Relaxed structures from a DFT study of acetic acid adsorbed on bare Ti(0001)

They can include metastable forms and reference structures, such as a clean host or a free molecule. Learned potentials proposed many of the starting structures, and made any amorphous part.

A slab (C2H4O2Ti64, net moment 2.9 μB), relaxed in r2SCAN+rVV10 with the first 32 atoms held:
72
Lattice="11.7103 0 0 -5.8552 10.1414 0 0 0 28" pbc="T T F"
Ti 0 1.69 5
Ti 2.928 1.69 5
Ti 5.855 1.69 5
Ti 8.783 1.69 5
Ti -1.464 4.226 5
Ti 1.464 4.226 5
Ti 4.391 4.226 5
Ti 7.319 4.226 5
Ti -2.928 6.761 5
Ti 0 6.761 5
Ti 2.928 6.761 5
Ti 5.855 6.761 5
Ti -4.391 9.296 5
Ti -1.464 9.296 5
Ti 1.464 9.296 5
Ti 4.391 9.296 5
Ti 1.464 0.845 7.313
Ti 4.391 0.845 7.313
Ti 7.319 0.845 7.313
Ti 10.246 0.845 7.313
Ti 0 3.381 7.313
Ti 2.928 3.381 7.313
Ti 5.855 3.381 7.313
Ti 8.783 3.381 7.313
Ti -1.464 5.916 7.313
Ti 1.464 5.916 7.313
Ti 4.391 5.916 7.313
Ti 7.319 5.916 7.313
Ti -2.928 8.451 7.313
Ti 0 8.451 7.313
Ti 2.928 8.451 7.313
Ti 5.855 8.451 7.313
Ti 2.966 1.678 9.723
Ti 7.283 4.25 9.748
Ti -2.89 6.695 9.749
Ti 1.421 9.298 9.722
Ti 8.797 1.638 9.755
Ti -0.019 1.692 9.763
Ti 5.869 1.743 9.774
Ti -1.407 4.196 9.784
Ti 1.417 4.176 9.789
Ti 4.421 4.262 9.775
Ti 2.91 6.699 9.753
Ti -0.001 6.78 9.78
Ti 5.827 6.835 9.808
Ti -4.411 9.244 9.78
Ti -1.438 9.316 9.75
Ti 4.434 9.326 9.783
Ti 1.527 0.848 11.909
Ti 4.418 0.85 11.949
Ti 7.321 0.822 11.918
Ti 2.959 3.385 11.913
Ti 8.733 3.411 11.882
Ti 7.305 5.97 11.949
Ti -2.866 8.405 11.89
Ti 2.904 8.447 11.855
Ti 5.86 3.408 11.999
Ti -1.426 5.867 11.983
Ti 1.442 5.871 11.97
Ti 4.395 5.961 11.995
Ti 0.012 8.443 11.983
Ti 10.273 0.924 12.074
Ti -0.01 3.264 12.089
Ti 5.845 8.542 12.102
O 0.213 0.064 13.288
C -0.219 1.345 13.829
O 10.129 1.1 14.262
H 1.68 1.846 14.709
H 10.106 0.271 14.773
C 0.629 1.764 14.996
H 0.295 2.735 15.366
H 0.542 1.026 15.804

A slab (C2H4O2Ti64, net moment 2.9 μB), relaxed in r2SCAN+rVV10 with the first 32 atoms held:
72
Lattice="11.7103 0 0 -5.8552 10.1414 0 0 0 28" pbc="T T F"
Ti 0 1.69 5
Ti 2.928 1.69 5
Ti 5.855 1.69 5
Ti 8.783 1.69 5
Ti -1.464 4.226 5
Ti 1.464 4.226 5
Ti 4.391 4.226 5
Ti 7.319 4.226 5
Ti -2.928 6.761 5
Ti 0 6.761 5
Ti 2.928 6.761 5
Ti 5.855 6.761 5
Ti -4.391 9.296 5
Ti -1.464 9.296 5
Ti 1.464 9.296 5
Ti 4.391 9.296 5
Ti 1.464 0.845 7.313
Ti 4.391 0.845 7.313
Ti 7.319 0.845 7.313
Ti 10.246 0.845 7.313
Ti 0 3.381 7.313
Ti 2.928 3.381 7.313
Ti 5.855 3.381 7.313
Ti 8.783 3.381 7.313
Ti -1.464 5.916 7.313
Ti 1.464 5.916 7.313
Ti 4.391 5.916 7.313
Ti 7.319 5.916 7.313
Ti -2.928 8.451 7.313
Ti 0 8.451 7.313
Ti 2.928 8.451 7.313
Ti 5.855 8.451 7.313
Ti -1.396 4.241 9.748
Ti 7.266 4.253 9.743
Ti -0.025 6.798 9.722
Ti -4.366 9.268 9.719
Ti -1.467 9.261 9.745
Ti 8.827 1.64 9.772
Ti -0.022 1.719 9.76
Ti 2.962 1.733 9.779
Ti 5.937 1.696 9.751
Ti 1.461 4.169 9.791
Ti 4.313 4.209 9.809
Ti -2.97 6.712 9.777
Ti 5.839 6.725 9.776
Ti 2.967 6.806 9.751
Ti 1.438 9.292 9.783
Ti 4.418 9.363 9.79
Ti 8.731 3.408 11.847
Ti 1.48 0.794 11.9
Ti 4.466 0.812 11.886
Ti -1.447 5.917 11.92
Ti 1.45 5.941 11.858
Ti -2.922 8.428 11.941
Ti 5.867 8.425 11.918
Ti 7.377 0.84 11.99
Ti 5.803 3.365 11.954
Ti 4.355 5.89 11.986
Ti 7.293 5.897 12.007
Ti 0.009 8.443 11.983
Ti 2.955 8.499 11.964
Ti 10.336 0.922 12.084
Ti -0.056 3.318 12.095
Ti 2.851 3.338 12.113
O 1.51 2.324 13.285
C 0.214 2.048 13.832
O -0.158 3.39 14.312
H -1.111 3.384 14.494
H 0.733 0.149 14.694
C 0.269 1.091 14.991
H 10.97 0.869 15.345
H 0.847 1.538 15.806

A slab (C2H4O2Ti64, net moment 5 μB), relaxed in r2SCAN+rVV10 with the first 32 atoms held:
72
Lattice="11.7103 0 0 -5.8552 10.1414 0 0 0 28" pbc="T T F"
Ti 0 1.69 5
Ti 2.928 1.69 5
Ti 5.855 1.69 5
Ti 8.783 1.69 5
Ti -1.464 4.226 5
Ti 1.464 4.226 5
Ti 4.391 4.226 5
Ti 7.319 4.226 5
Ti -2.928 6.761 5
Ti 0 6.761 5
Ti 2.928 6.761 5
Ti 5.855 6.761 5
Ti -4.391 9.296 5
Ti -1.464 9.296 5
Ti 1.464 9.296 5
Ti 4.391 9.296 5
Ti 1.464 0.845 7.313
Ti 4.391 0.845 7.313
Ti 7.319 0.845 7.313
Ti 10.246 0.845 7.313
Ti 0 3.381 7.313
Ti 2.928 3.381 7.313
Ti 5.855 3.381 7.313
Ti 8.783 3.381 7.313
Ti -1.464 5.916 7.313
Ti 1.464 5.916 7.313
Ti 4.391 5.916 7.313
Ti 7.319 5.916 7.313
Ti -2.928 8.451 7.313
Ti 0 8.451 7.313
Ti 2.928 8.451 7.313
Ti 5.855 8.451 7.313
Ti -0.015 1.667 9.74
Ti 2.907 1.676 9.748
Ti 5.77 1.745 9.738
Ti 8.724 1.717 9.713
Ti 1.437 4.218 9.739
Ti -2.872 6.779 9.731
Ti 1.47 9.296 9.721
Ti -1.48 4.16 9.82
Ti 7.407 4.202 9.838
Ti 4.498 4.302 9.757
Ti 2.937 6.674 9.753
Ti 0.05 6.759 9.755
Ti 5.909 6.84 9.835
Ti 4.417 9.228 9.76
Ti -4.423 9.315 9.789
Ti -1.428 9.332 9.761
Ti 7.208 0.836 11.873
Ti 10.062 0.794 11.933
Ti 3.046 3.449 11.867
Ti -1.432 5.9 11.913
Ti 2.854 8.371 11.887
Ti -2.929 8.461 11.912
Ti 4.349 0.842 11.968
Ti 1.433 0.926 11.987
Ti 0.09 3.297 11.985
Ti 5.899 3.394 11.988
Ti 1.462 5.876 11.965
Ti 7.397 5.922 11.959
Ti 4.457 5.993 12.001
Ti -0.03 8.43 11.956
Ti 5.84 8.61 12.108
Ti 8.861 3.217 12.17
H 8.504 1.45 13.022
O -0.094 0.275 13.213
O -1.128 2.378 13.269
C 0.07 1.666 13.603
C 0.4 1.78 15.058
H 1.327 1.245 15.271
H 0.541 2.831 15.317
H -0.405 1.364 15.672

A slab (C2H4O2Ti64, net moment 4.9 μB), relaxed in r2SCAN+rVV10 with the first 32 atoms held:
72
Lattice="11.7103 0 0 -5.8552 10.1414 0 0 0 28" pbc="T T F"
Ti 0 1.69 5
Ti 2.928 1.69 5
Ti 5.855 1.69 5
Ti 8.783 1.69 5
Ti -1.464 4.226 5
Ti 1.464 4.226 5
Ti 4.391 4.226 5
Ti 7.319 4.226 5
Ti -2.928 6.761 5
Ti 0 6.761 5
Ti 2.928 6.761 5
Ti 5.855 6.761 5
Ti -4.391 9.296 5
Ti -1.464 9.296 5
Ti 1.464 9.296 5
Ti 4.391 9.296 5
Ti 1.464 0.845 7.313
Ti 4.391 0.845 7.313
Ti 7.319 0.845 7.313
Ti 10.246 0.845 7.313
Ti 0 3.381 7.313
Ti 2.928 3.381 7.313
Ti 5.855 3.381 7.313
Ti 8.783 3.381 7.313
Ti -1.464 5.916 7.313
Ti 1.464 5.916 7.313
Ti 4.391 5.916 7.313
Ti 7.319 5.916 7.313
Ti -2.928 8.451 7.313
Ti 0 8.451 7.313
Ti 2.928 8.451 7.313
Ti 5.855 8.451 7.313
Ti 0.089 1.737 9.709
Ti 2.995 1.712 9.711
Ti 4.33 4.262 9.698
Ti 5.826 6.699 9.749
Ti -2.95 6.786 9.719
Ti 4.407 9.187 9.691
Ti 5.897 1.627 9.806
Ti 8.739 1.742 9.783
Ti -1.491 4.117 9.812
Ti 7.405 4.221 9.808
Ti 1.358 4.25 9.798
Ti 2.865 6.742 9.773
Ti 0.008 6.808 9.77
Ti -4.407 9.267 9.759
Ti -1.488 9.304 9.753
Ti 1.532 9.391 9.816
Ti 10.348 0.763 11.788
Ti 1.565 0.82 11.881
Ti 4.373 0.839 11.935
Ti 2.86 3.383 11.908
Ti 5.739 3.463 11.872
Ti -1.501 5.874 11.875
Ti 4.345 5.93 11.949
Ti 7.324 5.958 11.914
Ti 5.895 8.411 11.942
Ti 0.052 8.56 11.946
Ti 1.408 5.908 11.999
Ti -2.876 8.425 11.969
Ti 2.957 8.424 11.962
Ti -0.075 3.296 12.074
Ti 7.453 0.98 12.174
Ti 8.72 3.274 12.271
O 10.309 2.319 13.196
O 6.883 2.771 13.32
C 9.212 1.435 13.43
H 6.767 2.8 14.274
C 8.945 1.224 14.892
H 8.056 0.598 15.027
H 9.776 0.706 15.38
H 8.785 2.171 15.427

A slab (C2H4O2Ti64, net moment 5 μB), relaxed in r2SCAN+rVV10 with the first 32 atoms held:
72
Lattice="11.7103 0 0 -5.8552 10.1414 0 0 0 28" pbc="T T F"
Ti 0 1.69 5
Ti 2.928 1.69 5
Ti 5.855 1.69 5
Ti 8.783 1.69 5
Ti -1.464 4.226 5
Ti 1.464 4.226 5
Ti 4.391 4.226 5
Ti 7.319 4.226 5
Ti -2.928 6.761 5
Ti 0 6.761 5
Ti 2.928 6.761 5
Ti 5.855 6.761 5
Ti -4.391 9.296 5
Ti -1.464 9.296 5
Ti 1.464 9.296 5
Ti 4.391 9.296 5
Ti 1.464 0.845 7.313
Ti 4.391 0.845 7.313
Ti 7.319 0.845 7.313
Ti 10.246 0.845 7.313
Ti 0 3.381 7.313
Ti 2.928 3.381 7.313
Ti 5.855 3.381 7.313
Ti 8.783 3.381 7.313
Ti -1.464 5.916 7.313
Ti 1.464 5.916 7.313
Ti 4.391 5.916 7.313
Ti 7.319 5.916 7.313
Ti -2.928 8.451 7.313
Ti 0 8.451 7.313
Ti 2.928 8.451 7.313
Ti 5.855 8.451 7.313
Ti 2.916 1.686 9.737
Ti 8.725 1.673 9.734
Ti 7.352 4.231 9.734
Ti 4.412 4.254 9.727
Ti -2.896 6.691 9.748
Ti -4.422 9.273 9.748
Ti 0.002 1.731 9.774
Ti 5.78 1.655 9.805
Ti -1.38 4.181 9.811
Ti 1.452 4.244 9.79
Ti -0.034 6.784 9.797
Ti 2.936 6.77 9.759
Ti 5.898 6.756 9.777
Ti 1.495 9.287 9.752
Ti 4.41 9.268 9.777
Ti -1.478 9.371 9.765
Ti 10.228 0.857 11.909
Ti 8.802 3.347 11.908
Ti 2.998 3.388 11.948
Ti 5.911 3.404 11.899
Ti 4.394 5.933 11.941
Ti -2.916 8.364 11.88
Ti -0.024 8.544 11.915
Ti 1.437 0.782 11.976
Ti 7.268 0.834 11.959
Ti -1.461 5.856 12.004
Ti 7.333 5.893 11.978
Ti 1.471 5.963 11.971
Ti 5.839 8.428 11.986
Ti 2.909 8.458 11.981
Ti 4.246 0.897 12.088
Ti 0.164 3.335 12.109
O 0.042 5.135 13.231
O 2.841 1.734 13.253
C 1.618 2.43 13.404
H 0.089 5.204 14.191
C 1.257 2.605 14.858
H 0.244 3.007 14.963
H 1.259 1.642 15.379
H 1.956 3.275 15.373

A slab (Ti64, net moment 0.6 μB), relaxed in r2SCAN+rVV10 with the first 32 atoms held:
64
Lattice="11.7103 0 0 -5.8552 10.1414 0 0 0 24" pbc="T T F"
Ti 0 1.69 5
Ti 2.928 1.69 5
Ti 5.855 1.69 5
Ti 8.783 1.69 5
Ti -1.464 4.226 5
Ti 1.464 4.226 5
Ti 4.391 4.226 5
Ti 7.319 4.226 5
Ti -2.928 6.761 5
Ti 0 6.761 5
Ti 2.928 6.761 5
Ti 5.855 6.761 5
Ti -4.391 9.296 5
Ti -1.464 9.296 5
Ti 1.464 9.296 5
Ti 4.391 9.296 5
Ti 1.464 0.845 7.313
Ti 4.391 0.845 7.313
Ti 7.319 0.845 7.313
Ti 10.246 0.845 7.313
Ti 0 3.381 7.313
Ti 2.928 3.381 7.313
Ti 5.855 3.381 7.313
Ti 8.783 3.381 7.313
Ti -1.464 5.916 7.313
Ti 1.464 5.916 7.313
Ti 4.391 5.916 7.313
Ti 7.319 5.916 7.313
Ti -2.928 8.451 7.313
Ti 0 8.451 7.313
Ti 2.928 8.451 7.313
Ti 5.855 8.451 7.313
Ti 0.002 1.691 9.775
Ti 2.93 1.689 9.773
Ti 5.857 1.689 9.774
Ti 8.785 1.689 9.773
Ti -1.461 4.225 9.774
Ti 1.466 4.225 9.775
Ti 4.395 4.224 9.774
Ti 7.321 4.224 9.775
Ti -2.926 6.76 9.774
Ti 0.003 6.761 9.774
Ti 2.932 6.759 9.774
Ti 5.858 6.76 9.773
Ti -4.389 9.295 9.774
Ti -1.461 9.295 9.774
Ti 1.467 9.294 9.774
Ti 4.394 9.296 9.775
Ti 1.463 0.846 11.974
Ti 4.389 0.847 11.975
Ti 7.319 0.846 11.973
Ti 10.245 0.846 11.976
Ti 0 3.383 11.977
Ti 2.926 3.382 11.974
Ti 5.855 3.379 11.976
Ti 8.783 3.381 11.973
Ti -1.463 5.917 11.974
Ti 1.463 5.918 11.975
Ti 4.392 5.915 11.974
Ti 7.318 5.917 11.975
Ti -2.929 8.452 11.975
Ti -0.001 8.453 11.974
Ti 2.927 8.452 11.975
Ti 5.855 8.451 11.975

A slab (C2H4O2Ti64, net moment 11 μB), relaxed in rev-vdW-DF2 with the first 32 atoms held:
72
Lattice="11.6682 0 0 -5.8341 10.1049 0 0 0 27.8992" pbc="T T F"
Ti 0 1.684 4.982
Ti 2.917 1.684 4.982
Ti 5.834 1.684 4.982
Ti 8.751 1.684 4.982
Ti -1.459 4.211 4.982
Ti 1.459 4.211 4.982
Ti 4.375 4.211 4.982
Ti 7.293 4.211 4.982
Ti -2.917 6.737 4.982
Ti 0 6.737 4.982
Ti 2.917 6.737 4.982
Ti 5.834 6.737 4.982
Ti -4.375 9.262 4.982
Ti -1.459 9.262 4.982
Ti 1.459 9.262 4.982
Ti 4.375 9.262 4.982
Ti 1.459 0.842 7.287
Ti 4.375 0.842 7.287
Ti 7.293 0.842 7.287
Ti 10.209 0.842 7.287
Ti 0 3.369 7.287
Ti 2.918 3.369 7.287
Ti 5.834 3.369 7.287
Ti 8.751 3.369 7.287
Ti -1.459 5.895 7.287
Ti 1.459 5.895 7.287
Ti 4.375 5.895 7.287
Ti 7.293 5.895 7.287
Ti -2.917 8.421 7.287
Ti 0 8.421 7.287
Ti 2.918 8.421 7.287
Ti 5.834 8.421 7.287
Ti 2.988 1.701 9.62
Ti 7.232 4.239 9.645
Ti 2.886 6.654 9.649
Ti 8.727 1.615 9.672
Ti -0.066 1.707 9.682
Ti 5.847 1.737 9.663
Ti 1.394 4.126 9.704
Ti -1.383 4.197 9.704
Ti 4.397 4.268 9.671
Ti -2.886 6.662 9.665
Ti -0.026 6.766 9.675
Ti 5.749 6.821 9.71
Ti -4.387 9.173 9.711
Ti -1.463 9.29 9.678
Ti 1.394 9.276 9.658
Ti 4.43 9.316 9.684
Ti 8.722 3.412 11.737
Ti 2.924 8.402 11.702
Ti 4.408 0.848 11.822
Ti 7.271 0.824 11.832
Ti 1.523 0.857 11.754
Ti 2.943 3.373 11.789
Ti 5.828 3.383 11.85
Ti 1.418 5.849 11.812
Ti 7.258 5.953 11.795
Ti -2.846 8.339 11.81
Ti -1.411 5.854 11.873
Ti 4.359 5.94 11.887
Ti 0.005 8.391 11.874
Ti 10.184 0.971 12.027
Ti -0.003 3.229 12.032
Ti 5.81 8.494 12.005
O 0.265 0.026 13.178
C -0.18 1.292 13.751
O 10.125 1.021 14.192
H 1.725 1.831 14.624
H 10.101 0.147 14.651
C 0.672 1.72 14.918
H 0.314 2.686 15.305
H 0.609 0.967 15.726

A slab (C2H4O2Ti64, net moment 3.5 μB), relaxed in vdW-DF2 with the first 32 atoms held:
72
Lattice="11.8977 0 0 -5.9488 10.3037 0 0 0 28.448" pbc="T T F"
Ti 0 1.717 5.08
Ti 2.975 1.717 5.08
Ti 5.949 1.717 5.08
Ti 8.924 1.717 5.08
Ti -1.487 4.294 5.08
Ti 1.487 4.294 5.08
Ti 4.461 4.294 5.08
Ti 7.436 4.294 5.08
Ti -2.975 6.869 5.08
Ti 0 6.869 5.08
Ti 2.975 6.869 5.08
Ti 5.949 6.869 5.08
Ti -4.461 9.445 5.08
Ti -1.487 9.445 5.08
Ti 1.487 9.445 5.08
Ti 4.461 9.445 5.08
Ti 1.487 0.859 7.43
Ti 4.461 0.859 7.43
Ti 7.436 0.859 7.43
Ti 10.41 0.859 7.43
Ti 0 3.435 7.43
Ti 2.975 3.435 7.43
Ti 5.949 3.435 7.43
Ti 8.924 3.435 7.43
Ti -1.487 6.011 7.43
Ti 1.487 6.011 7.43
Ti 4.461 6.011 7.43
Ti 7.436 6.011 7.43
Ti -2.975 8.586 7.43
Ti 0 8.586 7.43
Ti 2.975 8.586 7.43
Ti 5.949 8.586 7.43
Ti 3.04 1.734 9.808
Ti 5.957 1.765 9.847
Ti 7.379 4.324 9.835
Ti 2.946 6.793 9.839
Ti 1.431 9.454 9.844
Ti -0.061 1.732 9.878
Ti 8.9 1.655 9.858
Ti 1.425 4.211 9.897
Ti -1.412 4.273 9.893
Ti 4.477 4.346 9.858
Ti -2.944 6.796 9.854
Ti -0.02 6.892 9.86
Ti 5.878 6.947 9.895
Ti -4.471 9.361 9.902
Ti -1.487 9.468 9.867
Ti 4.51 9.492 9.892
Ti 1.56 0.869 11.995
Ti 3 3.434 12.025
Ti 8.893 3.476 11.973
Ti 1.45 5.963 12.047
Ti 7.403 6.069 12.035
Ti -2.897 8.501 12.043
Ti 2.967 8.56 11.951
Ti 7.41 0.841 12.051
Ti 4.486 0.867 12.051
Ti 5.94 3.449 12.074
Ti -1.435 5.967 12.096
Ti 4.452 6.059 12.108
Ti 0.007 8.553 12.098
Ti 5.933 8.645 12.242
Ti 10.35 0.997 12.269
Ti -0.006 3.291 12.266
O 0.312 -0.001 13.448
C -0.17 1.266 14.046
O 10.329 0.96 14.473
H 10.316 0.099 14.946
H 1.694 1.806 15.009
C 0.646 1.651 15.268
H 0.253 2.573 15.699
H 0.588 0.855 16.023

A slab (C2H4O2Ti64, net moment 9.9 μB), relaxed in rev-vdW-DF2 with the first 32 atoms held:
72
Lattice="11.6682 0 0 -5.8341 10.1049 0 0 0 27.8992" pbc="T T F"
Ti 0 1.684 4.982
Ti 2.917 1.684 4.982
Ti 5.834 1.684 4.982
Ti 8.751 1.684 4.982
Ti -1.459 4.211 4.982
Ti 1.459 4.211 4.982
Ti 4.375 4.211 4.982
Ti 7.293 4.211 4.982
Ti -2.917 6.737 4.982
Ti 0 6.737 4.982
Ti 2.917 6.737 4.982
Ti 5.834 6.737 4.982
Ti -4.375 9.262 4.982
Ti -1.459 9.262 4.982
Ti 1.459 9.262 4.982
Ti 4.375 9.262 4.982
Ti 1.459 0.842 7.287
Ti 4.375 0.842 7.287
Ti 7.293 0.842 7.287
Ti 10.209 0.842 7.287
Ti 0 3.369 7.287
Ti 2.918 3.369 7.287
Ti 5.834 3.369 7.287
Ti 8.751 3.369 7.287
Ti -1.459 5.895 7.287
Ti 1.459 5.895 7.287
Ti 4.375 5.895 7.287
Ti 7.293 5.895 7.287
Ti -2.917 8.421 7.287
Ti 0 8.421 7.287
Ti 2.918 8.421 7.287
Ti 5.834 8.421 7.287
Ti 7.317 4.243 9.624
Ti -2.899 6.688 9.623
Ti -4.417 9.185 9.641
Ti 5.748 1.61 9.716
Ti 2.94 1.704 9.685
Ti 8.648 1.669 9.66
Ti -0.048 1.756 9.687
Ti -1.39 4.184 9.739
Ti 1.41 4.198 9.728
Ti 4.366 4.281 9.653
Ti 2.935 6.741 9.656
Ti 5.822 6.745 9.678
Ti -0.04 6.763 9.712
Ti -1.524 9.346 9.695
Ti 1.489 9.265 9.662
Ti 4.43 9.264 9.686
Ti 5.881 3.352 11.739
Ti 1.424 0.761 11.804
Ti 10.164 0.865 11.797
Ti 8.728 3.333 11.788
Ti 1.5 5.936 11.845
Ti 7.306 5.886 11.814
Ti -2.904 8.336 11.784
Ti 2.92 8.426 11.82
Ti -0.027 8.537 11.802
Ti 7.206 0.813 11.888
Ti 2.991 3.389 11.875
Ti -1.492 5.878 11.882
Ti 4.378 5.922 11.866
Ti 5.825 8.395 11.888
Ti 4.269 0.87 12.08
Ti 0.133 3.315 12.058
O 0.019 5.172 13.108
O 2.811 1.696 13.163
C 1.587 2.377 13.3
H 0.059 5.289 14.076
C 1.167 2.526 14.745
H 0.148 2.946 14.821
H 1.135 1.544 15.246
H 1.859 3.181 15.304

A slab (C2H4O2Ti64, net moment 3.4 μB), relaxed in vdW-DF2 with the first 32 atoms held:
72
Lattice="11.8977 0 0 -5.9488 10.3037 0 0 0 28.448" pbc="T T F"
Ti 0 1.717 5.08
Ti 2.975 1.717 5.08
Ti 5.949 1.717 5.08
Ti 8.924 1.717 5.08
Ti -1.487 4.294 5.08
Ti 1.487 4.294 5.08
Ti 4.461 4.294 5.08
Ti 7.436 4.294 5.08
Ti -2.975 6.869 5.08
Ti 0 6.869 5.08
Ti 2.975 6.869 5.08
Ti 5.949 6.869 5.08
Ti -4.461 9.445 5.08
Ti -1.487 9.445 5.08
Ti 1.487 9.445 5.08
Ti 4.461 9.445 5.08
Ti 1.487 0.859 7.43
Ti 4.461 0.859 7.43
Ti 7.436 0.859 7.43
Ti 10.41 0.859 7.43
Ti 0 3.435 7.43
Ti 2.975 3.435 7.43
Ti 5.949 3.435 7.43
Ti 8.924 3.435 7.43
Ti -1.487 6.011 7.43
Ti 1.487 6.011 7.43
Ti 4.461 6.011 7.43
Ti 7.436 6.011 7.43
Ti -2.975 8.586 7.43
Ti 0 8.586 7.43
Ti 2.975 8.586 7.43
Ti 5.949 8.586 7.43
Ti 8.83 1.703 9.849
Ti 7.461 4.318 9.812
Ti 4.467 4.351 9.838
Ti -2.956 6.818 9.809
Ti 2.984 6.869 9.847
Ti -4.506 9.379 9.834
Ti 1.51 9.447 9.849
Ti 2.974 1.725 9.87
Ti 5.854 1.66 9.905
Ti -0.034 1.778 9.876
Ti -1.424 4.26 9.927
Ti 1.443 4.297 9.918
Ti -0.036 6.891 9.912
Ti 5.945 6.876 9.867
Ti 4.503 9.439 9.875
Ti -1.543 9.527 9.882
Ti 10.368 0.879 12.027
Ti 6.006 3.43 11.985
Ti 8.899 3.399 12.027
Ti 7.458 5.997 12.044
Ti -2.962 8.494 12.006
Ti -0.03 8.708 12.042
Ti 1.427 0.76 12.069
Ti 7.347 0.836 12.107
Ti 3.057 3.478 12.101
Ti -1.531 5.987 12.119
Ti 4.457 6.035 12.087
Ti 1.532 6.06 12.099
Ti 2.965 8.59 12.052
Ti 5.934 8.561 12.115
Ti 4.37 0.882 12.303
Ti 0.146 3.363 12.276
O 2.877 1.73 13.382
O 0.009 5.257 13.373
C 1.636 2.437 13.578
H 0.036 5.35 14.341
C 1.329 2.578 15.065
H 0.349 3.042 15.221
H 1.3 1.598 15.555
H 2.085 3.19 15.573

A slab (Ti64, net moment 14.4 μB), relaxed in rev-vdW-DF2 with the first 32 atoms held:
64
Lattice="11.6682 0 0 -5.8341 10.1049 0 0 0 27.8992" pbc="T T F"
Ti 0 1.684 4.982
Ti 2.917 1.684 4.982
Ti 5.834 1.684 4.982
Ti 8.751 1.684 4.982
Ti -1.459 4.211 4.982
Ti 1.459 4.211 4.982
Ti 4.375 4.211 4.982
Ti 7.293 4.211 4.982
Ti -2.917 6.737 4.982
Ti 0 6.737 4.982
Ti 2.917 6.737 4.982
Ti 5.834 6.737 4.982
Ti -4.375 9.262 4.982
Ti -1.459 9.262 4.982
Ti 1.459 9.262 4.982
Ti 4.375 9.262 4.982
Ti 1.459 0.842 7.287
Ti 4.375 0.842 7.287
Ti 7.293 0.842 7.287
Ti 10.209 0.842 7.287
Ti 0 3.369 7.287
Ti 2.918 3.369 7.287
Ti 5.834 3.369 7.287
Ti 8.751 3.369 7.287
Ti -1.459 5.895 7.287
Ti 1.459 5.895 7.287
Ti 4.375 5.895 7.287
Ti 7.293 5.895 7.287
Ti -2.917 8.421 7.287
Ti 0 8.421 7.287
Ti 2.918 8.421 7.287
Ti 5.834 8.421 7.287
Ti -0.011 1.69 9.679
Ti 2.907 1.689 9.68
Ti 5.823 1.691 9.68
Ti 8.741 1.689 9.679
Ti -1.468 4.215 9.68
Ti 1.448 4.214 9.68
Ti 4.365 4.216 9.679
Ti 7.281 4.215 9.679
Ti -2.927 6.741 9.68
Ti -0.012 6.742 9.679
Ti 2.905 6.743 9.679
Ti 5.823 6.743 9.678
Ti -4.387 9.267 9.68
Ti -1.469 9.268 9.678
Ti 1.447 9.268 9.679
Ti 4.366 9.268 9.68
Ti 1.46 0.84 11.835
Ti 4.377 0.84 11.837
Ti 7.294 0.841 11.836
Ti 10.211 0.841 11.837
Ti 0.002 3.366 11.838
Ti 2.92 3.368 11.837
Ti 5.835 3.368 11.837
Ti 8.753 3.367 11.836
Ti -1.457 5.892 11.837
Ti 1.459 5.893 11.836
Ti 4.377 5.893 11.836
Ti 7.293 5.893 11.836
Ti -2.915 8.42 11.836
Ti 0.002 8.419 11.836
Ti 2.918 8.421 11.836
Ti 5.836 8.419 11.837

A slab (Ti64, net moment 4.5 μB), relaxed in vdW-DF2 with the first 32 atoms held:
64
Lattice="11.8977 0 0 -5.9488 10.3037 0 0 0 28.448" pbc="T T F"
Ti 0 1.717 5.08
Ti 2.975 1.717 5.08
Ti 5.949 1.717 5.08
Ti 8.924 1.717 5.08
Ti -1.487 4.294 5.08
Ti 1.487 4.294 5.08
Ti 4.461 4.294 5.08
Ti 7.436 4.294 5.08
Ti -2.975 6.869 5.08
Ti 0 6.869 5.08
Ti 2.975 6.869 5.08
Ti 5.949 6.869 5.08
Ti -4.461 9.445 5.08
Ti -1.487 9.445 5.08
Ti 1.487 9.445 5.08
Ti 4.461 9.445 5.08
Ti 1.487 0.859 7.43
Ti 4.461 0.859 7.43
Ti 7.436 0.859 7.43
Ti 10.41 0.859 7.43
Ti 0 3.435 7.43
Ti 2.975 3.435 7.43
Ti 5.949 3.435 7.43
Ti 8.924 3.435 7.43
Ti -1.487 6.011 7.43
Ti 1.487 6.011 7.43
Ti 4.461 6.011 7.43
Ti 7.436 6.011 7.43
Ti -2.975 8.586 7.43
Ti 0 8.586 7.43
Ti 2.975 8.586 7.43
Ti 5.949 8.586 7.43
Ti -0.017 1.727 9.871
Ti 2.967 1.726 9.866
Ti 5.941 1.72 9.865
Ti 8.914 1.714 9.869
Ti -1.489 4.305 9.867
Ti 1.472 4.297 9.868
Ti 4.456 4.301 9.866
Ti 7.426 4.296 9.866
Ti -2.982 6.87 9.868
Ti -0.011 6.883 9.869
Ti 2.975 6.865 9.869
Ti 5.937 6.875 9.871
Ti -4.47 9.446 9.867
Ti 1.474 9.444 9.867
Ti -1.499 9.454 9.868
Ti 4.458 9.456 9.866
Ti 1.491 0.855 12.058
Ti 4.462 0.861 12.067
Ti 7.436 0.851 12.066
Ti 10.41 0.856 12.072
Ti -0.001 3.434 12.073
Ti 2.977 3.437 12.062
Ti 5.952 3.429 12.066
Ti 8.929 3.431 12.056
Ti -1.481 6.011 12.07
Ti 1.487 6.013 12.061
Ti 4.467 6.003 12.075
Ti 7.437 6.006 12.064
Ti -2.974 8.581 12.066
Ti -0.002 8.59 12.071
Ti 2.979 8.58 12.057
Ti 5.95 8.588 12.069
